Relaxed surfaces of Hf (P63/mmc)

Miller indices refer to the conventional cell with roughly a = 3.2 Å, c = 5.0 Å. A slab's termination, or an adsorbate's site, needn't be the most stable one. Unless it was free, the lattice is the bulk crystal's, which may come from another functional.

A (0001) slab with O added as an adsorbate (Hf12O), relaxed in r2SCAN with the first 6 atoms held:
13
Lattice="0 5.5394 0 -4.7973 2.7697 0 0 0 22.5709" pbc="T T F"
Hf -1.599 0.923 6.352
Hf -3.198 3.693 6.352
Hf 0 3.693 6.352
Hf -3.198 1.846 8.705
Hf 0 1.846 8.705
Hf -1.599 4.616 8.705
Hf -1.586 0.915 11.362
Hf -3.213 3.684 11.361
Hf 0 3.71 11.361
Hf 0 1.811 13.784
Hf -3.23 1.865 13.784
Hf -1.569 4.634 13.784
O -0.001 0.001 14.763

A (0001) slab with S added as an adsorbate (Hf12S), relaxed in r2SCAN with the first 6 atoms held:
13
Lattice="0 5.5394 0 -4.7973 2.7697 0 0 0 22.5709" pbc="T T F"
Hf -1.599 0.923 6.352
Hf -3.198 3.693 6.352
Hf 0 3.693 6.352
Hf -3.198 1.846 8.705
Hf 0 1.846 8.705
Hf -1.599 4.616 8.705
Hf -1.586 0.916 11.367
Hf -3.211 3.685 11.367
Hf 0 3.708 11.367
Hf -3.165 1.827 13.754
Hf 0 1.885 13.754
Hf -1.632 4.597 13.754
S 0 0 15.424

A (0001) slab with S added as an adsorbate (Hf12S), relaxed in r2SCAN with the first 6 atoms held:
13
Lattice="0 5.5394 0 -4.7973 2.7697 0 0 0 22.5709" pbc="T T F"
Hf -1.599 0.923 6.352
Hf -3.198 3.693 6.352
Hf 0 3.693 6.352
Hf -3.198 1.846 8.705
Hf 0 1.846 8.705
Hf -1.599 4.616 8.705
Hf -1.518 0.963 11.356
Hf 0 3.641 11.352
Hf -3.279 3.732 11.356
Hf -1.642 4.553 13.702
Hf -3.155 7.323 13.702
Hf 0 1.938 13.882
S 0 4.207 15.505
